Relaxed structures: P4/mmm CoPt(001) on F-43m AlAs(100)

9 cells of CoPt(001) on 4 of AlAs(100), with [010] along [01-1]; the film is strained by +0.0% and +0.0% in the plane and +0.0% along its normal. The learned potential PET-MAD placed the film on the substrate, for up to three pairs of terminations. DFT then relaxed up to 6 Å on each side of the interface, with the rest of the substrate held and the rest of the film rigid, and the same atoms of each slab alone.

The interface (28 Al, 28 As, 36 Co and 36 Pt atoms), relaxed in r2SCAN+rVV10:
128
Lattice="0 8.0146 0 -8.0146 0 0 0 0 48" pbc="T T F"
As -2.001 3.984 7.212
As -6.008 7.992 7.212
Al -4.533 0.002 9.009
Al -3.483 4.006 9.005
Al -0.526 4.009 9.009
Al -7.49 8.014 9.005
As -8.011 2.005 10.321
As -4.007 2.004 10.324
As -4.003 6.012 10.321
As 0 6.012 10.324
Al -2.003 1.98 11.75
Al -6.01 5.987 11.75
Al -6.011 2.027 11.752
Al -2.004 6.035 11.752
As -6.011 0 13.162
As -2.004 0 13.162
As -6.011 4.007 13.162
As -2.004 4.007 13.162
Al -4.007 0 14.578
Al 0 0 14.578
Al -4.007 4.007 14.578
Al 0 4.007 14.578
As -4.007 2.004 15.995
As 0 2.004 15.995
As -4.007 6.011 15.995
As 0 6.011 15.995
Al -6.011 2.004 17.412
Al -2.004 2.004 17.412
Al -6.011 6.011 17.412
Al -2.004 6.011 17.412
As -6.011 0 18.829
As -2.004 0 18.829
As -6.011 4.007 18.829
As -2.004 4.007 18.829
Al -4.007 0 20.245
Al 0 0 20.245
Al -4.007 4.007 20.245
Al 0 4.007 20.245
As -4.091 2.011 21.632
As -0.044 2 21.588
As -3.904 6.01 21.648
As -7.976 6.009 21.69
Al -2.043 1.875 22.948
Al -6.125 2.074 23.03
Al -5.897 6.034 23.027
Al -1.948 5.974 23.159
As -5.946 0.086 24.426
As -2.237 3.8 24.388
As -2.015 0.011 24.49
As -6.095 4.065 24.458
Al -7.98 0.263 25.84
Al -4.004 0.462 26.034
Al -4.17 3.319 26.006
Al -6.755 5.649 26.288
As -3.936 5.891 26.432
As -1.164 3.2 26.524
Co -7.936 1.663 27.841
Co -5.304 1.816 27.802
Co -2.778 1.881 27.768
Co -2.676 4.493 27.934
Co -7.976 7.114 27.919
Co -5.344 7.17 27.9
Co -2.598 7.217 27.906
Co -7.974 4.544 27.968
Co -5.276 4.509 27.954
Pt -6.647 3.128 29.637
Pt -6.635 0.477 29.689
Pt -3.971 0.496 29.697
Pt -1.302 0.492 29.669
Pt -1.32 3.141 29.708
Pt -3.981 3.159 29.74
Pt -1.315 5.83 29.724
Pt -6.634 5.818 29.755
Pt -3.969 5.845 29.79
Co -7.985 4.465 31.547
Co -7.98 1.822 31.551
Co -5.324 1.815 31.561
Co -2.63 1.81 31.557
Co -5.325 4.47 31.572
Co -2.633 4.477 31.577
Co -7.983 7.174 31.551
Co -5.318 7.185 31.576
Co -2.632 7.192 31.57
Pt -6.649 0.482 33.404
Pt -3.977 0.482 33.404
Pt -1.306 0.482 33.404
Pt -6.649 3.154 33.404
Pt -3.977 3.154 33.404
Pt -1.306 3.154 33.404
Pt -6.649 5.825 33.404
Pt -3.977 5.825 33.404
Pt -1.306 5.825 33.404
Co -7.984 1.818 35.26
Co -5.313 1.818 35.26
Co -2.641 1.818 35.26
Co -7.984 4.489 35.26
Co -5.313 4.489 35.26
Co -2.641 4.489 35.26
Co -7.984 7.161 35.26
Co -5.313 7.161 35.26
Co -2.641 7.161 35.26
Pt -6.649 0.482 37.116
Pt -3.977 0.482 37.116
Pt -1.306 0.482 37.116
Pt -6.649 3.154 37.116
Pt -3.977 3.154 37.116
Pt -1.306 3.154 37.116
Pt -6.649 5.825 37.116
Pt -3.977 5.825 37.116
Pt -1.306 5.825 37.116
Co -7.984 1.818 38.971
Co -5.313 1.818 38.971
Co -2.641 1.818 38.971
Co -7.984 4.489 38.971
Co -5.313 4.489 38.971
Co -2.641 4.489 38.971
Co -7.984 7.161 38.971
Co -5.313 7.161 38.971
Co -2.641 7.161 38.971
Pt -6.649 0.482 40.827
Pt -3.977 0.482 40.827
Pt -1.306 0.482 40.827
Pt -6.649 3.154 40.827
Pt -3.977 3.154 40.827
Pt -1.306 3.154 40.827
Pt -6.649 5.825 40.827
Pt -3.977 5.825 40.827
Pt -1.306 5.825 40.827

The strained slab of P4/mmm CoPt(001) alone (36 Co and 36 Pt atoms), relaxed in r2SCAN+rVV10:
72
Lattice="0 8.0146 0 -8.0146 0 0 0 0 26.88" pbc="T T F"
Co -7.984 1.813 7.002
Co -5.312 1.813 7.002
Co -2.641 1.813 7.002
Co -7.984 4.485 7.002
Co -5.312 4.485 7.002
Co -2.641 4.485 7.002
Co -7.984 7.157 7.002
Co -5.312 7.157 7.002
Co -2.641 7.157 7.002
Pt -6.648 0.478 8.81
Pt -3.977 0.478 8.81
Pt -1.305 0.478 8.81
Pt -6.648 3.149 8.81
Pt -3.977 3.149 8.81
Pt -1.305 3.149 8.81
Pt -6.648 5.821 8.81
Pt -3.977 5.821 8.81
Pt -1.305 5.821 8.81
Co -7.984 1.813 10.659
Co -5.312 1.813 10.659
Co -2.641 1.813 10.659
Co -7.984 4.485 10.659
Co -5.312 4.485 10.659
Co -2.641 4.485 10.659
Co -7.984 7.157 10.659
Co -5.312 7.157 10.659
Co -2.641 7.157 10.659
Pt -6.648 0.478 12.512
Pt -3.977 0.478 12.512
Pt -1.305 0.478 12.512
Pt -6.648 3.149 12.512
Pt -3.977 3.149 12.512
Pt -1.305 3.149 12.512
Pt -6.648 5.821 12.512
Pt -3.977 5.821 12.512
Pt -1.305 5.821 12.512
Co -7.984 1.813 14.368
Co -5.312 1.813 14.368
Co -2.641 1.813 14.368
Co -7.984 4.485 14.368
Co -5.312 4.485 14.368
Co -2.641 4.485 14.368
Co -7.984 7.157 14.368
Co -5.312 7.157 14.368
Co -2.641 7.157 14.368
Pt -6.648 0.478 16.224
Pt -3.977 0.478 16.224
Pt -1.305 0.478 16.224
Pt -6.648 3.149 16.224
Pt -3.977 3.149 16.224
Pt -1.305 3.149 16.224
Pt -6.648 5.821 16.224
Pt -3.977 5.821 16.224
Pt -1.305 5.821 16.224
Co -7.984 1.813 18.08
Co -5.312 1.813 18.08
Co -2.641 1.813 18.08
Co -7.984 4.485 18.08
Co -5.312 4.485 18.08
Co -2.641 4.485 18.08
Co -7.984 7.157 18.08
Co -5.312 7.157 18.08
Co -2.641 7.157 18.08
Pt -6.648 0.478 19.936
Pt -3.977 0.478 19.936
Pt -1.305 0.478 19.936
Pt -6.648 3.149 19.936
Pt -3.977 3.149 19.936
Pt -1.305 3.149 19.936
Pt -6.648 5.821 19.936
Pt -3.977 5.821 19.936
Pt -1.305 5.821 19.936

The interface (28 Al, 28 As, 36 Co and 36 Pt atoms), relaxed in r2SCAN+rVV10:
128
Lattice="0 8.0146 0 -8.0146 0 0 0 0 44.8" pbc="T T F"
As -2.003 0.286 6.558
As -2.002 3.728 6.555
As -6.011 4.293 6.558
As -6.01 7.735 6.555
Al -6.008 2.007 6.734
Al -2.001 6.014 6.734
Al -4.006 4.005 8.027
Al 0 4.005 8.027
Al -8.013 8.013 8.027
Al -4.008 8.012 8.027
As -8 2 9.477
As -4.022 2.002 9.477
As -3.993 6.007 9.477
As -0.015 6.009 9.477
Al -6.011 2.004 10.89
Al -2.004 2.004 10.89
Al -6.011 6.011 10.89
Al -2.004 6.011 10.89
As -6.011 0 12.307
As -2.004 0 12.307
As -6.011 4.007 12.307
As -2.004 4.007 12.307
Al -4.007 0 13.723
Al 0 0 13.723
Al -4.007 4.007 13.723
Al 0 4.007 13.723
As -4.007 2.004 15.14
As 0 2.004 15.14
As -4.007 6.011 15.14
As 0 6.011 15.14
Al -6.011 2.004 16.557
Al -2.004 2.004 16.557
Al -6.011 6.011 16.557
Al -2.004 6.011 16.557
As -6.011 0 17.974
As -2.004 0 17.974
As -6.011 4.007 17.974
As -2.004 4.007 17.974
Al 0 0.019 19.348
Al -0.002 3.965 19.317
Al -4.006 3.969 19.386
Al -4.005 7.992 19.412
As -8.014 5.975 20.643
As -7.964 2.013 20.735
As -4.01 1.991 20.831
As -4.003 5.956 20.842
Al -1.937 2.007 22.14
Al -6.127 5.766 22.171
Al -1.883 5.908 22.162
Al -6.021 2.062 22.276
As -6.362 7.918 23.395
As -1.718 7.981 23.466
As -1.437 3.944 23.738
As -4.268 3.918 23.826
Al -6.85 3.942 23.889
Al -4.08 6.89 23.882
Co -2.845 5.268 25.313
Co -5.449 5.36 25.337
Co -0.157 5.408 25.341
Co -0.041 8.011 25.29
Co -5.445 2.535 25.368
Co -0.168 2.547 25.364
Co -2.831 2.67 25.359
Co -5.444 0.073 25.502
Co -2.858 0.101 25.487
Pt -6.818 3.991 27.102
Pt -1.46 6.677 27.146
Pt -6.823 1.331 27.244
Pt -1.457 1.33 27.233
Pt -4.143 3.991 27.195
Pt -1.471 4.008 27.201
Pt -4.123 6.646 27.203
Pt -6.807 6.664 27.177
Pt -4.141 1.347 27.282
Co -0.126 2.687 29.035
Co -5.487 5.315 29.037
Co -2.799 5.341 29.038
Co -0.12 5.335 29.029
Co -2.782 7.983 29.044
Co -0.145 7.976 29.038
Co -5.491 2.7 29.058
Co -2.787 2.679 29.064
Co -5.481 7.981 29.059
Pt -6.809 1.326 30.886
Pt -4.137 1.326 30.886
Pt -1.466 1.326 30.886
Pt -6.809 3.998 30.886
Pt -4.137 3.998 30.886
Pt -1.466 3.998 30.886
Pt -6.809 6.67 30.886
Pt -4.137 6.67 30.886
Pt -1.466 6.67 30.886
Co -5.473 2.662 32.742
Co -2.801 2.662 32.742
Co -0.13 2.662 32.742
Co -5.473 5.334 32.742
Co -2.801 5.334 32.742
Co -0.13 5.334 32.742
Co -5.473 8.005 32.742
Co -2.801 8.005 32.742
Co -0.13 8.005 32.742
Pt -6.809 1.326 34.598
Pt -4.137 1.326 34.598
Pt -1.466 1.326 34.598
Pt -6.809 3.998 34.598
Pt -4.137 3.998 34.598
Pt -1.466 3.998 34.598
Pt -6.809 6.67 34.598
Pt -4.137 6.67 34.598
Pt -1.466 6.67 34.598
Co -5.473 2.662 36.454
Co -2.801 2.662 36.454
Co -0.13 2.662 36.454
Co -5.473 5.334 36.454
Co -2.801 5.334 36.454
Co -0.13 5.334 36.454
Co -5.473 8.005 36.454
Co -2.801 8.005 36.454
Co -0.13 8.005 36.454
Pt -6.809 1.326 38.31
Pt -4.137 1.326 38.31
Pt -1.466 1.326 38.31
Pt -6.809 3.998 38.31
Pt -4.137 3.998 38.31
Pt -1.466 3.998 38.31
Pt -6.809 6.67 38.31
Pt -4.137 6.67 38.31
Pt -1.466 6.67 38.31

The interface (28 Al, 28 As, 36 Co and 36 Pt atoms), relaxed in r2SCAN+rVV10:
128
Lattice="0 8.0146 0 -8.0146 0 0 0 0 48" pbc="T T F"
As -2.001 3.984 7.102
As -6.008 7.992 7.102
Al -4.533 0.002 8.899
Al -3.483 4.006 8.895
Al -0.526 4.009 8.899
Al -7.49 8.014 8.895
As -8.011 2.005 10.211
As -4.007 2.004 10.213
As -4.003 6.012 10.211
As 0 6.012 10.213
Al -6.011 2.027 11.642
Al -2.003 1.98 11.64
Al -6.01 5.987 11.64
Al -2.004 6.035 11.642
As -6.011 0 13.051
As -2.004 0 13.051
As -6.011 4.007 13.051
As -2.004 4.007 13.051
Al -4.007 0 14.468
Al 0 0 14.468
Al -4.007 4.007 14.468
Al 0 4.007 14.468
As -4.007 2.004 15.885
As 0 2.004 15.885
As -4.007 6.011 15.885
As 0 6.011 15.885
Al -6.011 2.004 17.302
Al -2.004 2.004 17.302
Al -6.011 6.011 17.302
Al -2.004 6.011 17.302
As -6.011 0 18.719
As -2.004 0 18.719
As -6.011 4.007 18.719
As -2.004 4.007 18.719
Al -4.007 0 20.135
Al 0 0 20.135
Al -4.007 4.007 20.135
Al 0 4.007 20.135
As -0.054 2.017 21.544
As -7.981 6.008 21.545
As -4.045 6.012 21.505
As -4.001 2 21.556
Al -2.035 5.927 22.85
Al -6.048 2.065 22.906
Al -2.026 1.966 23.032
Al -5.984 6.031 22.985
As -1.963 7.84 24.31
As -6.004 0.103 24.372
As -5.861 4.029 24.432
As -2.014 4.039 24.378
Al -7.945 4.383 25.764
Al -7.978 7.352 25.764
Al -3.827 4.269 26.14
Al -6.172 1.739 26.334
As -3.677 7.217 26.3
As -1.136 1.834 26.427
Pt -7.737 5.835 27.721
Pt -7.678 3.165 27.939
Pt -5.083 5.751 27.886
Pt -2.387 5.765 27.878
Pt -7.688 0.457 27.996
Pt -5.014 3.107 28.022
Pt -5.032 0.414 28.071
Pt -2.368 0.431 28.08
Pt -2.385 3.15 28.063
Co -6.397 1.793 29.82
Co -3.696 1.779 29.828
Co -1.012 1.802 29.832
Co -6.403 4.516 29.762
Co -3.72 4.518 29.802
Co -1.008 4.508 29.758
Co -3.702 7.049 29.824
Co -6.402 7.067 29.772
Co -1.032 7.074 29.778
Pt -7.715 0.446 31.646
Pt -5.046 0.441 31.634
Pt -2.373 0.442 31.645
Pt -5.046 3.124 31.636
Pt -2.372 3.125 31.643
Pt -7.713 3.131 31.651
Pt -7.72 5.794 31.652
Pt -5.053 5.787 31.663
Pt -2.369 5.785 31.664
Co -6.381 1.784 33.492
Co -3.71 1.784 33.492
Co -1.038 1.784 33.492
Co -6.381 4.455 33.492
Co -3.71 4.455 33.492
Co -1.038 4.455 33.492
Co -6.381 7.127 33.492
Co -3.71 7.127 33.492
Co -1.038 7.127 33.492
Pt -7.717 0.448 35.347
Pt -5.045 0.448 35.347
Pt -2.374 0.448 35.347
Pt -7.717 3.119 35.347
Pt -5.045 3.119 35.347
Pt -2.374 3.119 35.347
Pt -7.717 5.791 35.347
Pt -5.045 5.791 35.347
Pt -2.374 5.791 35.347
Co -6.381 1.784 37.203
Co -3.71 1.784 37.203
Co -1.038 1.784 37.203
Co -6.381 4.455 37.203
Co -3.71 4.455 37.203
Co -1.038 4.455 37.203
Co -6.381 7.127 37.203
Co -3.71 7.127 37.203
Co -1.038 7.127 37.203
Pt -7.717 0.448 39.059
Pt -5.045 0.448 39.059
Pt -2.374 0.448 39.059
Pt -7.717 3.119 39.059
Pt -5.045 3.119 39.059
Pt -2.374 3.119 39.059
Pt -7.717 5.791 39.059
Pt -5.045 5.791 39.059
Pt -2.374 5.791 39.059
Co -6.381 1.784 40.915
Co -3.71 1.784 40.915
Co -1.038 1.784 40.915
Co -6.381 4.455 40.915
Co -3.71 4.455 40.915
Co -1.038 4.455 40.915
Co -6.381 7.127 40.915
Co -3.71 7.127 40.915
Co -1.038 7.127 40.915

The strained slab of P4/mmm CoPt(001) alone (36 Co and 36 Pt atoms), relaxed in r2SCAN+rVV10:
72
Lattice="0 8.0146 0 -8.0146 0 0 0 0 26.88" pbc="T T F"
Pt -7.726 0.452 6.994
Pt -5.054 0.452 6.994
Pt -2.383 0.452 6.994
Pt -7.726 3.123 6.994
Pt -5.054 3.123 6.994
Pt -2.383 3.123 6.994
Pt -7.726 5.795 6.994
Pt -5.054 5.795 6.994
Pt -2.383 5.795 6.994
Co -6.39 1.787 8.775
Co -3.719 1.787 8.775
Co -1.047 1.787 8.775
Co -6.39 4.459 8.775
Co -3.719 4.459 8.775
Co -1.047 4.459 8.775
Co -6.39 7.13 8.775
Co -3.719 7.13 8.775
Co -1.047 7.13 8.775
Pt -7.726 0.451 10.682
Pt -5.054 0.451 10.682
Pt -2.383 0.451 10.682
Pt -7.726 3.123 10.682
Pt -5.054 3.123 10.682
Pt -2.383 3.123 10.682
Pt -7.726 5.794 10.682
Pt -5.054 5.794 10.682
Pt -2.383 5.794 10.682
Co -6.39 1.787 12.512
Co -3.719 1.787 12.512
Co -1.047 1.787 12.512
Co -6.39 4.459 12.512
Co -3.719 4.459 12.512
Co -1.047 4.459 12.512
Co -6.39 7.13 12.512
Co -3.719 7.13 12.512
Co -1.047 7.13 12.512
Pt -7.726 0.451 14.368
Pt -5.054 0.451 14.368
Pt -2.383 0.451 14.368
Pt -7.726 3.123 14.368
Pt -5.054 3.123 14.368
Pt -2.383 3.123 14.368
Pt -7.726 5.794 14.368
Pt -5.054 5.794 14.368
Pt -2.383 5.794 14.368
Co -6.39 1.787 16.224
Co -3.719 1.787 16.224
Co -1.047 1.787 16.224
Co -6.39 4.459 16.224
Co -3.719 4.459 16.224
Co -1.047 4.459 16.224
Co -6.39 7.13 16.224
Co -3.719 7.13 16.224
Co -1.047 7.13 16.224
Pt -7.726 0.451 18.08
Pt -5.054 0.451 18.08
Pt -2.383 0.451 18.08
Pt -7.726 3.123 18.08
Pt -5.054 3.123 18.08
Pt -2.383 3.123 18.08
Pt -7.726 5.794 18.08
Pt -5.054 5.794 18.08
Pt -2.383 5.794 18.08
Co -6.39 1.787 19.936
Co -3.719 1.787 19.936
Co -1.047 1.787 19.936
Co -6.39 4.459 19.936
Co -3.719 4.459 19.936
Co -1.047 4.459 19.936
Co -6.39 7.13 19.936
Co -3.719 7.13 19.936
Co -1.047 7.13 19.936
